Relaxed crystal structures

Ba4SrO5 (I4/m), relaxed in PBE0:
{"group": "I4/m", "cell": {"a": 8.633, "c": 5.463}, "sites": [["Ba", "8h", 0.2025, 0.398, 0], ["Sr", "2a", 0, 0, 0], ["O", "2b", 0, 0, 0.5], ["O", "8h", 0.0956, 0.713, 0]]}

Ba23Sr6BeO30 (P1), relaxed in PBE0:
{"group": "P1", "cell": {"a": 8.594, "b": 8.614, "c": 16.338, "alpha": 90.64, "beta": 90.44, "gamma": 89.72}, "sites": [["Be", "1a", 0.1493, 0.2996, 0.0452], ["Sr", "1a", 0.9912, 1.0093, 1.0012], ["Ba", "1a", 0.8282, 0.5908, 0.0003], ["Ba", "1a", 0.5528, 0.2129, 0.002], ["Ba", "1a", 0.4041, 0.7699, -0.0006], ["O", "1a", 0.5419, 0.5108, -0.0025], ["O", "1a", 0.0995, 0.7544, -0.0001], ["O", "1a", 0.9751, 0.3098, 0.0121], ["O", "1a", 0.2524, 0.1588, 0.0109], ["O", "1a", 0.703, 0.9273, 0.0015], ["Sr", "1a", 0.5013, 0.495, 0.1616], ["Ba", "1a", 0.7016, 0.8936, 0.1634], ["Ba", "1a", 0.2931, 0.0852, 0.1702], ["Ba", "1a", 0.1029, 0.6869, 0.158], ["Ba", "1a", 0.8876, 0.291, 0.1696], ["O", "1a", -0.0039, -0.0057, 0.169], ["O", "1a", 0.5896, 0.2109, 0.1644], ["O", "1a", 0.399, 0.7785, 0.1645], ["O", "1a", 0.7864, 0.5916, 0.1655], ["O", "1a", 0.1953, 0.3771, 0.1313], ["Sr", "1a", -0.0028, -0.006, 0.3325], ["Ba", "1a", 0.1994, 0.3953, 0.3362], ["Ba", "1a", 0.796, 0.6017, 0.3321], ["Ba", "1a", 0.598, 0.2, 0.3342], ["Ba", "1a", 0.397, 0.7904, 0.333], ["O", "1a", 0.4942, 0.4958, 0.3216], ["O", "1a", 0.0954, 0.7055, 0.3293], ["O", "1a", 0.9044, 0.2869, 0.3333], ["O", "1a", 0.2856, 0.0951, 0.333], ["O", "1a", 0.7094, 0.9039, 0.3327], ["Sr", "1a", 0.5021, 0.5007, 0.5045], ["Ba", "1a", 0.7017, 0.8978, 0.5019], ["Ba", "1a", 0.2977, 0.0986, 0.5014], ["Ba", "1a", 0.1005, 0.7041, 0.501], ["Ba", "1a", 0.8954, 0.2958, 0.5013], ["O", "1a", 0.0005, -0.0004, 0.4972], ["O", "1a", 0.5955, 0.2135, 0.4998], ["O", "1a", 0.4036, 0.787, 0.4992], ["O", "1a", 0.7874, 0.5945, 0.4984], ["O", "1a", 0.2148, 0.404, 0.4915], ["Sr", "1a", 0.0002, 0.0021, 0.6719], ["Ba", "1a", 0.2028, 0.4014, 0.6638], ["Ba", "1a", 0.8009, 0.6052, 0.6699], ["Ba", "1a", 0.6031, 0.2043, 0.6714], ["Ba", "1a", 0.3983, 0.8015, 0.671], ["O", "1a", 0.5056, 0.5036, 0.6616], ["O", "1a", 0.097, 0.7185, 0.6658], ["O", "1a", 0.9046, 0.2901, 0.6707], ["O", "1a", 0.2879, 0.0977, 0.6703], ["O", "1a", 0.7128, 0.9084, 0.6672], ["Sr", "1a", 0.5047, 0.5008, 0.8358], ["Ba", "1a", 0.7025, 0.9036, 0.8387], ["Ba", "1a", 0.2882, 0.1202, 0.8383], ["Ba", "1a", 0.11, 0.6994, 0.8381], ["Ba", "1a", 0.9092, 0.305, 0.8388], ["O", "1a", 0.0007, 0.009, 0.8328], ["O", "1a", 0.6007, 0.219, 0.8377], ["O", "1a", 0.4081, 0.7921, 0.836], ["O", "1a", 0.7954, 0.5982, 0.8339], ["O", "1a", 0.2224, 0.4115, 0.8164]]}

Ba23Sr6ZnO30 (P1), relaxed in PBE0:
{"group": "P1", "cell": {"a": 8.605, "b": 8.623, "c": 16.365, "alpha": 90.39, "beta": 90.28, "gamma": 89.88}, "sites": [["Zn", "1a", 0.1628, 0.3185, 0.0371], ["Sr", "1a", 0.9932, 1.0039, 1.0002], ["Ba", "1a", 0.8177, 0.5977, -0.0003], ["Ba", "1a", 0.5746, 0.2095, 0.0009], ["Ba", "1a", 0.399, 0.7761, -0.0004], ["O", "1a", 0.5309, 0.5098, -0.0014], ["O", "1a", 0.0969, 0.7463, 0], ["O", "1a", 0.9462, 0.3056, 0.0047], ["O", "1a", 0.2757, 0.1326, 0.0046], ["O", "1a", 0.7098, 0.9191, 0.0009], ["Sr", "1a", 0.4993, 0.4964, 0.1619], ["Ba", "1a", 0.7023, 0.8938, 0.1647], ["Ba", "1a", 0.2979, 0.0857, 0.1711], ["Ba", "1a", 0.1009, 0.6935, 0.1607], ["Ba", "1a", 0.8875, 0.2927, 0.1705], ["O", "1a", 0.9991, 0.9997, 0.1668], ["O", "1a", 0.5926, 0.2113, 0.1653], ["O", "1a", 0.4016, 0.7841, 0.1654], ["O", "1a", 0.7885, 0.5931, 0.1661], ["O", "1a", 0.2081, 0.3942, 0.1464], ["Sr", "1a", -0.0019, -0.0042, 0.3336], ["Ba", "1a", 0.2007, 0.3963, 0.3346], ["Ba", "1a", 0.7961, 0.6018, 0.3329], ["Ba", "1a", 0.5987, 0.2005, 0.335], ["Ba", "1a", 0.3977, 0.7909, 0.334], ["O", "1a", 0.4962, 0.4969, 0.3252], ["O", "1a", 0.0956, 0.7084, 0.33], ["O", "1a", 0.9044, 0.2869, 0.3326], ["O", "1a", 0.2868, 0.0952, 0.3326], ["O", "1a", 0.7108, 0.9041, 0.3325], ["Sr", "1a", 0.5013, 0.4999, 0.5032], ["Ba", "1a", 0.7018, 0.8976, 0.502], ["Ba", "1a", 0.2972, 0.099, 0.5013], ["Ba", "1a", 0.1004, 0.703, 0.5008], ["Ba", "1a", 0.8966, 0.296, 0.5011], ["O", "1a", 0.0001, -0.0009, 0.4962], ["O", "1a", 0.5955, 0.2125, 0.4997], ["O", "1a", 0.4037, 0.7868, 0.4993], ["O", "1a", 0.7875, 0.5947, 0.4985], ["O", "1a", 0.2136, 0.4038, 0.4921], ["Sr", "1a", 0.0001, 0.0003, 0.6712], ["Ba", "1a", 0.203, 0.4, 0.6641], ["Ba", "1a", 0.7989, 0.6033, 0.6692], ["Ba", "1a", 0.6024, 0.2037, 0.6701], ["Ba", "1a", 0.3974, 0.799, 0.67], ["O", "1a", 0.5035, 0.5017, 0.6608], ["O", "1a", 0.096, 0.7164, 0.6658], ["O", "1a", 0.9043, 0.2881, 0.6682], ["O", "1a", 0.2877, 0.0958, 0.6681], ["O", "1a", 0.7129, 0.9067, 0.667], ["Sr", "1a", 0.5003, 0.4989, 0.8375], ["Ba", "1a", 0.7018, 0.9006, 0.8366], ["Ba", "1a", 0.2909, 0.1146, 0.8366], ["Ba", "1a", 0.1076, 0.6965, 0.8377], ["Ba", "1a", 0.9071, 0.3032, 0.8364], ["O", "1a", -0.0001, 0.0053, 0.8327], ["O", "1a", 0.5986, 0.2164, 0.8364], ["O", "1a", 0.4061, 0.7885, 0.8353], ["O", "1a", 0.7911, 0.5969, 0.8333], ["O", "1a", 0.2179, 0.408, 0.8184]]}

Ba23Sr6BeO30 (P1), relaxed in PBE0:
{"group": "P1", "cell": {"a": 6.718, "b": 6.659, "c": 32.618, "alpha": 65.54, "beta": 65.2, "gamma": 79.99}, "sites": [["Be", "1a", 0.1565, 0.0771, 0.0052], ["O", "1a", 0.0274, 0.0352, 0.0617], ["Ba", "1a", 0.0093, 0.013, 0.1649], ["O", "1a", -0.0068, 0.0128, 0.2464], ["Ba", "1a", 0.0075, 0.0075, 0.3312], ["O", "1a", -0.0135, 0.0089, 0.4161], ["Ba", "1a", 0.0002, 0.0023, 0.5], ["O", "1a", -0.0208, 0.0047, 0.5845], ["Ba", "1a", -0.0066, -0.0028, 0.6685], ["O", "1a", -0.0279, 0.0007, 0.7513], ["Ba", "1a", -0.0055, -0.0088, 0.835], ["O", "1a", -0.0352, -0.0028, 0.9139], ["O", "1a", 0.3258, 0.8971, 0.9886], ["Ba", "1a", 0.4435, 0.8261, 0.0622], ["O", "1a", 0.4178, 0.8215, 0.1464], ["Ba", "1a", 0.4157, 0.8057, 0.2308], ["O", "1a", 0.4171, 0.8212, 0.3128], ["Ba", "1a", 0.4097, 0.8024, 0.3984], ["O", "1a", 0.4106, 0.8165, 0.4812], ["Ba", "1a", 0.4027, 0.797, 0.5672], ["O", "1a", 0.4041, 0.8101, 0.6503], ["Ba", "1a", 0.396, 0.7887, 0.7365], ["O", "1a", 0.3967, 0.8019, 0.8224], ["Ba", "1a", 0.3952, 0.817, 0.9043], ["O", "1a", 0.1917, 0.3247, 0.9641], ["Ba", "1a", 0.1987, 0.4503, 0.0332], ["O", "1a", 0.2135, 0.3952, 0.1162], ["Ba", "1a", 0.2185, 0.4056, 0.1964], ["O", "1a", 0.2265, 0.3948, 0.281], ["Ba", "1a", 0.2068, 0.3969, 0.3658], ["O", "1a", 0.221, 0.3916, 0.4489], ["Ba", "1a", 0.1999, 0.3931, 0.5342], ["O", "1a", 0.2143, 0.3885, 0.6174], ["Ba", "1a", 0.1929, 0.3891, 0.7027], ["O", "1a", 0.2082, 0.3875, 0.7868], ["Ba", "1a", 0.1871, 0.3674, 0.875], ["O", "1a", 0.5622, 0.2433, 0.0168], ["Sr", "1a", 0.6085, 0.2042, 0.0953], ["O", "1a", 0.6193, 0.2053, 0.1804], ["Sr", "1a", 0.6115, 0.2082, 0.2632], ["O", "1a", 0.6087, 0.2034, 0.348], ["Sr", "1a", 0.6035, 0.2, 0.4329], ["O", "1a", 0.6, 0.198, 0.5167], ["Sr", "1a", 0.5961, 0.1949, 0.6018], ["O", "1a", 0.5902, 0.1935, 0.6857], ["Sr", "1a", 0.5908, 0.1928, 0.7697], ["O", "1a", 0.581, 0.1898, 0.8517], ["Sr", "1a", 0.6098, 0.2025, 0.9381], ["O", "1a", 0.7698, 0.5583, 0.0557], ["Ba", "1a", 0.8194, 0.6206, 0.1265], ["O", "1a", 0.8038, 0.5947, 0.2145], ["Ba", "1a", 0.8043, 0.6018, 0.2986], ["O", "1a", 0.7975, 0.5849, 0.384], ["Ba", "1a", 0.7977, 0.5984, 0.4669], ["O", "1a", 0.7898, 0.5795, 0.5529], ["Ba", "1a", 0.7911, 0.5936, 0.6355], ["O", "1a", 0.7827, 0.5761, 0.7214], ["Ba", "1a", 0.7839, 0.5902, 0.8047], ["O", "1a", 0.7702, 0.5823, 0.8901], ["Ba", "1a", 0.8331, 0.5699, 0.9703]]}

Ba23Sr6BeO30 (P1), relaxed in PBE0:
{"group": "P1", "cell": {"a": 10.146, "b": 10.146, "c": 16.345, "alpha": 58.11, "beta": 57.92, "gamma": 73.39}, "sites": [["Be", "1a", 0.1388, 0.286, 0.8996], ["Sr", "1a", 0.9969, -0.0114, 0.0025], ["Sr", "1a", -0.0006, -0.0001, 0.337], ["Sr", "1a", -0.0048, 0.0094, 0.668], ["O", "1a", 0, -0.0049, 0.1703], ["O", "1a", -0.0024, 0.0037, 0.4968], ["O", "1a", -0.0008, -0.0025, 0.8359], ["Ba", "1a", 0.1985, 0.3974, 0.1388], ["Ba", "1a", 0.2038, 0.4013, 0.4613], ["O", "1a", 0.1808, 0.3697, 0.9428], ["O", "1a", 0.2114, 0.4034, 0.2865], ["O", "1a", 0.2156, 0.4083, 0.6082], ["Ba", "1a", 0.8189, 0.5948, 0.863], ["Ba", "1a", 0.7956, 0.6001, 0.2012], ["Ba", "1a", 0.8088, 0.6056, 0.5305], ["O", "1a", 0.7871, 0.5943, 0.0369], ["O", "1a", 0.7875, 0.5959, 0.3696], ["O", "1a", 0.788, 0.5921, 0.7094], ["Ba", "1a", 0.5864, 0.2167, 0.7361], ["Ba", "1a", 0.5942, 0.2006, 0.0687], ["Ba", "1a", 0.5935, 0.2008, 0.4055], ["O", "1a", 0.5999, 0.2159, 0.8968], ["O", "1a", 0.5903, 0.2112, 0.2302], ["O", "1a", 0.5903, 0.213, 0.5686], ["Ba", "1a", 0.3901, 0.7897, 0.6104], ["Ba", "1a", 0.4068, 0.7842, 0.9335], ["Ba", "1a", 0.3998, 0.7945, 0.2702], ["O", "1a", 0.4024, 0.7762, 0.7746], ["O", "1a", 0.4022, 0.7878, 0.1001], ["O", "1a", 0.4032, 0.7869, 0.438], ["O", "1a", 0.5316, 0.5146, 0.6499], ["O", "1a", 0.4987, 0.5007, -0.0068], ["O", "1a", 0.5037, 0.5024, 0.3208], ["Sr", "1a", 0.5108, 0.499, 0.8241], ["Sr", "1a", 0.5015, 0.4999, 0.1662], ["Sr", "1a", 0.4954, 0.5016, 0.5102], ["O", "1a", 0.0833, 0.7438, 0.7236], ["O", "1a", 0.1011, 0.7101, 0.0585], ["O", "1a", 0.1051, 0.7226, 0.3897], ["Ba", "1a", 0.1049, 0.6877, 0.8939], ["Ba", "1a", 0.1013, 0.7037, 0.2313], ["Ba", "1a", 0.1062, 0.6957, 0.5717], ["O", "1a", 0.9622, 0.2889, 0.9246], ["O", "1a", 0.9082, 0.2927, 0.2677], ["O", "1a", 0.899, 0.2942, 0.6059], ["Ba", "1a", 0.89, 0.2897, 0.1109], ["Ba", "1a", 0.8911, 0.2984, 0.4391], ["Ba", "1a", 0.911, 0.3008, 0.7668], ["O", "1a", 0.2469, 0.1457, 0.878], ["O", "1a", 0.2986, 0.1044, 0.1987], ["O", "1a", 0.2903, 0.1017, 0.5388], ["Ba", "1a", 0.2978, 0.0938, 0.0375], ["Ba", "1a", 0.2954, 0.0971, 0.3716], ["Ba", "1a", 0.2889, 0.12, 0.7043], ["O", "1a", 0.7152, 0.913, 0.4583], ["O", "1a", 0.703, 0.9075, 0.7966], ["O", "1a", 0.7134, 0.9114, 0.1252], ["Ba", "1a", 0.7024, 0.8991, 0.6353], ["Ba", "1a", 0.704, 0.8979, 0.9639], ["Ba", "1a", 0.7001, 0.8955, 0.3046]]}

LiBa23Sr6O30 (P1), relaxed in PBE0:
{"group": "P1", "cell": {"a": 8.615, "b": 8.636, "c": 16.29, "alpha": 90.4, "beta": 90.11, "gamma": 89.97}, "sites": [["Li", "1a", 0.1884, 0.3219, 0.0391], ["Sr", "1a", 1.002, 0.0017, 0.0014], ["Ba", "1a", 0.8089, 0.6094, -0.0005], ["Ba", "1a", 0.5711, 0.207, 0.0011], ["Ba", "1a", 0.3956, 0.7793, -0.0002], ["O", "1a", 0.5273, 0.5075, -0.0004], ["O", "1a", 0.0954, 0.7427, 0], ["O", "1a", 0.9362, 0.302, 0.0083], ["O", "1a", 0.2782, 0.1215, 0.0056], ["O", "1a", 0.7134, 0.9145, 0.0006], ["Sr", "1a", 0.4991, 0.4946, 0.1611], ["Ba", "1a", 0.7026, 0.8968, 0.1647], ["Ba", "1a", 0.295, 0.0908, 0.1681], ["Ba", "1a", 0.1041, 0.687, 0.1602], ["Ba", "1a", 0.8973, 0.2954, 0.1691], ["O", "1a", -0.0019, -0.001, 0.1673], ["O", "1a", 0.5979, 0.2104, 0.1653], ["O", "1a", 0.4038, 0.7791, 0.1659], ["O", "1a", 0.79, 0.5918, 0.1658], ["O", "1a", 0.2087, 0.3891, 0.1554], ["Sr", "1a", 0, -0.006, 0.3315], ["Ba", "1a", 0.2048, 0.3972, 0.3321], ["Ba", "1a", 0.796, 0.6033, 0.3317], ["Ba", "1a", 0.5982, 0.1999, 0.3329], ["Ba", "1a", 0.3976, 0.7931, 0.3323], ["O", "1a", 0.4985, 0.4972, 0.3308], ["O", "1a", 0.0958, 0.7108, 0.3308], ["O", "1a", 0.9035, 0.2875, 0.3274], ["O", "1a", 0.287, 0.095, 0.3339], ["O", "1a", 0.7127, 0.9045, 0.3331], ["Sr", "1a", 0.5015, 0.5004, 0.5006], ["Ba", "1a", 0.7019, 0.8981, 0.5009], ["Ba", "1a", 0.2969, 0.0996, 0.5], ["Ba", "1a", 0.1012, 0.7026, 0.4999], ["Ba", "1a", 0.8971, 0.2966, 0.5005], ["O", "1a", -0.0004, 0.0019, 0.4981], ["O", "1a", 0.5983, 0.2128, 0.4995], ["O", "1a", 0.4045, 0.7865, 0.4995], ["O", "1a", 0.7894, 0.5931, 0.4988], ["O", "1a", 0.2108, 0.4034, 0.4939], ["Sr", "1a", 0.0011, -0.0004, 0.6702], ["Ba", "1a", 0.2049, 0.4011, 0.6638], ["Ba", "1a", 0.7967, 0.6058, 0.6683], ["Ba", "1a", 0.5981, 0.2033, 0.6689], ["Ba", "1a", 0.3966, 0.7999, 0.6697], ["O", "1a", 0.5024, 0.5016, 0.6623], ["O", "1a", 0.0952, 0.718, 0.6664], ["O", "1a", 0.9026, 0.2903, 0.6715], ["O", "1a", 0.2875, 0.0968, 0.6678], ["O", "1a", 0.7137, 0.9078, 0.6671], ["Sr", "1a", 0.4988, 0.4993, 0.8377], ["Ba", "1a", 0.7014, 0.9033, 0.8359], ["Ba", "1a", 0.2889, 0.1158, 0.8388], ["Ba", "1a", 0.1069, 0.6954, 0.8374], ["Ba", "1a", 0.9034, 0.304, 0.8326], ["O", "1a", -0.0008, 0.0085, 0.8342], ["O", "1a", 0.6003, 0.2167, 0.8357], ["O", "1a", 0.4067, 0.7861, 0.8351], ["O", "1a", 0.7908, 0.5956, 0.8337], ["O", "1a", 0.2135, 0.4073, 0.8198]]}

Ba23Sr6NiO30 (P1), relaxed in PBE0:
{"group": "P1", "cell": {"a": 8.601, "b": 8.619, "c": 16.377, "alpha": 90.41, "beta": 90.3, "gamma": 89.85}, "sites": [["Ni", "1a", 0.1614, 0.3183, 0.0378], ["Sr", "1a", 0.9939, 1.0056, 1.0009], ["Ba", "1a", 0.8189, 0.5987, -0.0002], ["Ba", "1a", 0.573, 0.2097, 0.0009], ["Ba", "1a", 0.3987, 0.774, -0.0002], ["O", "1a", 0.5333, 0.5097, -0.0015], ["O", "1a", 0.0971, 0.7479, 0.0003], ["O", "1a", 0.9497, 0.3056, 0.0055], ["O", "1a", 0.2721, 0.1363, 0.0054], ["O", "1a", 0.7099, 0.9204, 0.001], ["Sr", "1a", 0.5009, 0.4963, 0.1621], ["Ba", "1a", 0.7013, 0.894, 0.1647], ["Ba", "1a", 0.2958, 0.0868, 0.1705], ["Ba", "1a", 0.1006, 0.6939, 0.161], ["Ba", "1a", 0.889, 0.2918, 0.1701], ["O", "1a", 0.9979, 0.997, 0.1681], ["O", "1a", 0.5924, 0.2113, 0.1649], ["O", "1a", 0.4008, 0.7835, 0.1652], ["O", "1a", 0.7879, 0.5925, 0.166], ["O", "1a", 0.2055, 0.3912, 0.145], ["Sr", "1a", -0.0022, -0.0044, 0.3335], ["Ba", "1a", 0.2006, 0.3962, 0.335], ["Ba", "1a", 0.7961, 0.6015, 0.3327], ["Ba", "1a", 0.5985, 0.2003, 0.3346], ["Ba", "1a", 0.3975, 0.7912, 0.3338], ["O", "1a", 0.4961, 0.497, 0.324], ["O", "1a", 0.0955, 0.7084, 0.3301], ["O", "1a", 0.9046, 0.2872, 0.3325], ["O", "1a", 0.2867, 0.0954, 0.3324], ["O", "1a", 0.7104, 0.9044, 0.3326], ["Sr", "1a", 0.5015, 0.4999, 0.5034], ["Ba", "1a", 0.7017, 0.8973, 0.5019], ["Ba", "1a", 0.2973, 0.0987, 0.5012], ["Ba", "1a", 0.1004, 0.7029, 0.5008], ["Ba", "1a", 0.896, 0.2957, 0.501], ["O", "1a", 0.0003, -0.0009, 0.4963], ["O", "1a", 0.5956, 0.2128, 0.4995], ["O", "1a", 0.4038, 0.7869, 0.4992], ["O", "1a", 0.7875, 0.5944, 0.4984], ["O", "1a", 0.214, 0.4038, 0.4919], ["Sr", "1a", 0.0001, 0.0003, 0.6713], ["Ba", "1a", 0.2028, 0.4, 0.6637], ["Ba", "1a", 0.7992, 0.6036, 0.6693], ["Ba", "1a", 0.6022, 0.2036, 0.6701], ["Ba", "1a", 0.3974, 0.7989, 0.6702], ["O", "1a", 0.504, 0.5021, 0.6605], ["O", "1a", 0.096, 0.7171, 0.6658], ["O", "1a", 0.9044, 0.2886, 0.6685], ["O", "1a", 0.2881, 0.0959, 0.6683], ["O", "1a", 0.713, 0.9073, 0.667], ["Sr", "1a", 0.5007, 0.4989, 0.8374], ["Ba", "1a", 0.7021, 0.9008, 0.8369], ["Ba", "1a", 0.2907, 0.115, 0.8364], ["Ba", "1a", 0.1079, 0.6962, 0.838], ["Ba", "1a", 0.9069, 0.3034, 0.8362], ["O", "1a", 0.0003, 0.0059, 0.8326], ["O", "1a", 0.5993, 0.2168, 0.8364], ["O", "1a", 0.4064, 0.7889, 0.8356], ["O", "1a", 0.7916, 0.5969, 0.8333], ["O", "1a", 0.2188, 0.4081, 0.8172]]}

Ba23Sr6ZnO30 (P1), relaxed in PBE0:
{"group": "P1", "cell": {"a": 6.705, "b": 6.671, "c": 32.709, "alpha": 65.68, "beta": 65.46, "gamma": 80.09}, "sites": [["Zn", "1a", 0.1308, 0.0666, 0.0047], ["O", "1a", -0.0006, 0.0203, 0.0727], ["Ba", "1a", 0.0043, 0.0092, 0.1652], ["O", "1a", 0.9891, 0.0107, 0.2475], ["Ba", "1a", 0.0034, 0.0058, 0.332], ["O", "1a", 0.9847, 0.0089, 0.4162], ["Ba", "1a", -0.0006, 0.0031, 0.4997], ["O", "1a", 0.9804, 0.0068, 0.5838], ["Ba", "1a", -0.0046, 0.0002, 0.6674], ["O", "1a", 0.9761, 0.0042, 0.7501], ["Ba", "1a", -0.0046, -0.0022, 0.8335], ["O", "1a", -0.0272, 1.0038, 0.9129], ["O", "1a", 0.3627, 0.8648, 0.9848], ["Ba", "1a", 0.4444, 0.8215, 0.064], ["O", "1a", 0.4123, 0.8197, 0.1473], ["Ba", "1a", 0.4094, 0.8035, 0.2318], ["O", "1a", 0.4132, 0.8199, 0.3134], ["Ba", "1a", 0.4068, 0.8013, 0.3989], ["O", "1a", 0.4097, 0.8175, 0.4808], ["Ba", "1a", 0.4028, 0.7987, 0.5666], ["O", "1a", 0.406, 0.8139, 0.6487], ["Ba", "1a", 0.3989, 0.7938, 0.7348], ["O", "1a", 0.4017, 0.8087, 0.8186], ["Ba", "1a", 0.3966, 0.8151, 0.9018], ["O", "1a", 0.1967, 0.3661, 0.9565], ["Ba", "1a", 0.1972, 0.4473, 0.034], ["O", "1a", 0.2124, 0.395, 0.1166], ["Ba", "1a", 0.2112, 0.4007, 0.1981], ["O", "1a", 0.2224, 0.3932, 0.2816], ["Ba", "1a", 0.2036, 0.396, 0.3663], ["O", "1a", 0.2193, 0.3918, 0.4487], ["Ba", "1a", 0.1995, 0.394, 0.5338], ["O", "1a", 0.2154, 0.3906, 0.6162], ["Ba", "1a", 0.1954, 0.3923, 0.7013], ["O", "1a", 0.2112, 0.3914, 0.7843], ["Ba", "1a", 0.1942, 0.3793, 0.8715], ["O", "1a", 0.5633, 0.2349, 0.0165], ["Sr", "1a", 0.604, 0.2043, 0.0969], ["O", "1a", 0.6118, 0.2027, 0.1816], ["Sr", "1a", 0.6062, 0.2037, 0.2649], ["O", "1a", 0.6053, 0.2019, 0.3482], ["Sr", "1a", 0.6016, 0.2, 0.4331], ["O", "1a", 0.5998, 0.1993, 0.5159], ["Sr", "1a", 0.5972, 0.1972, 0.601], ["O", "1a", 0.5938, 0.1972, 0.6838], ["Sr", "1a", 0.5939, 0.1966, 0.7681], ["O", "1a", 0.5875, 0.1946, 0.8495], ["Sr", "1a", 0.6179, 0.2056, 0.9368], ["O", "1a", 0.7731, 0.5595, 0.0555], ["Ba", "1a", 0.8109, 0.6089, 0.1305], ["O", "1a", 0.7986, 0.5903, 0.2161], ["Ba", "1a", 0.8001, 0.6006, 0.2993], ["O", "1a", 0.795, 0.5844, 0.3843], ["Ba", "1a", 0.7962, 0.5987, 0.4669], ["O", "1a", 0.7904, 0.5814, 0.5522], ["Ba", "1a", 0.7924, 0.5964, 0.6345], ["O", "1a", 0.7861, 0.5796, 0.7199], ["Ba", "1a", 0.7884, 0.594, 0.8027], ["O", "1a", 0.7782, 0.5834, 0.8884], ["Ba", "1a", 0.8167, 0.5899, 0.9692]]}

Ba23Sr6NiO30 (P1), relaxed in PBE0:
{"group": "P1", "cell": {"a": 6.706, "b": 6.668, "c": 32.715, "alpha": 65.66, "beta": 65.4, "gamma": 80.04}, "sites": [["Ni", "1a", 0.1306, 0.0644, 0.0045], ["O", "1a", 0.0084, 0.0217, 0.0711], ["Ba", "1a", 0.0047, 0.009, 0.1656], ["O", "1a", 0.99, 0.011, 0.2474], ["Ba", "1a", 0.0041, 0.0063, 0.3319], ["O", "1a", 0.985, 0.009, 0.4161], ["Ba", "1a", -0.0007, 0.0032, 0.4997], ["O", "1a", 0.9801, 0.0067, 0.5838], ["Ba", "1a", 0.9948, 0, 0.6675], ["O", "1a", 0.9754, 0.0037, 0.7501], ["Ba", "1a", 0.9946, 0.9976, 0.8336], ["O", "1a", 0.972, 0.0048, 0.9126], ["O", "1a", 0.3605, 0.8684, 0.985], ["Ba", "1a", 0.4428, 0.8242, 0.0636], ["O", "1a", 0.4137, 0.8198, 0.1471], ["Ba", "1a", 0.4105, 0.8039, 0.2317], ["O", "1a", 0.4139, 0.8203, 0.3132], ["Ba", "1a", 0.4071, 0.8017, 0.3989], ["O", "1a", 0.4098, 0.8176, 0.4807], ["Ba", "1a", 0.4026, 0.7988, 0.5666], ["O", "1a", 0.4056, 0.8136, 0.6488], ["Ba", "1a", 0.3981, 0.7936, 0.7349], ["O", "1a", 0.4007, 0.808, 0.8189], ["Ba", "1a", 0.3973, 0.8164, 0.9018], ["O", "1a", 0.2006, 0.3593, 0.9573], ["Ba", "1a", 0.1985, 0.4421, 0.034], ["O", "1a", 0.213, 0.3943, 0.1166], ["Ba", "1a", 0.2119, 0.4018, 0.1979], ["O", "1a", 0.2231, 0.3937, 0.2815], ["Ba", "1a", 0.204, 0.3964, 0.3662], ["O", "1a", 0.2195, 0.392, 0.4486], ["Ba", "1a", 0.1993, 0.3941, 0.5339], ["O", "1a", 0.215, 0.3906, 0.6163], ["Ba", "1a", 0.1946, 0.3922, 0.7014], ["O", "1a", 0.2102, 0.3915, 0.7845], ["Ba", "1a", 0.1927, 0.3789, 0.8716], ["O", "1a", 0.5682, 0.2384, 0.0169], ["Sr", "1a", 0.6032, 0.2054, 0.0968], ["O", "1a", 0.6133, 0.2034, 0.1814], ["Sr", "1a", 0.6067, 0.2045, 0.2648], ["O", "1a", 0.6058, 0.2023, 0.348], ["Sr", "1a", 0.6017, 0.2001, 0.4332], ["O", "1a", 0.5997, 0.1993, 0.5158], ["Sr", "1a", 0.5968, 0.1972, 0.6011], ["O", "1a", 0.593, 0.197, 0.6838], ["Sr", "1a", 0.5931, 0.1964, 0.7682], ["O", "1a", 0.586, 0.1943, 0.8491], ["Sr", "1a", 0.6158, 0.2064, 0.9378], ["O", "1a", 0.7731, 0.5593, 0.0557], ["Ba", "1a", 0.8112, 0.6091, 0.13], ["O", "1a", 0.7996, 0.591, 0.2159], ["Ba", "1a", 0.8006, 0.6007, 0.2993], ["O", "1a", 0.7952, 0.5846, 0.3842], ["Ba", "1a", 0.7963, 0.5989, 0.4669], ["O", "1a", 0.7901, 0.5814, 0.5522], ["Ba", "1a", 0.792, 0.5963, 0.6345], ["O", "1a", 0.7854, 0.5795, 0.72], ["Ba", "1a", 0.7871, 0.5932, 0.8029], ["O", "1a", 0.7769, 0.5839, 0.8888], ["Ba", "1a", 0.8198, 0.5904, 0.9693]]}
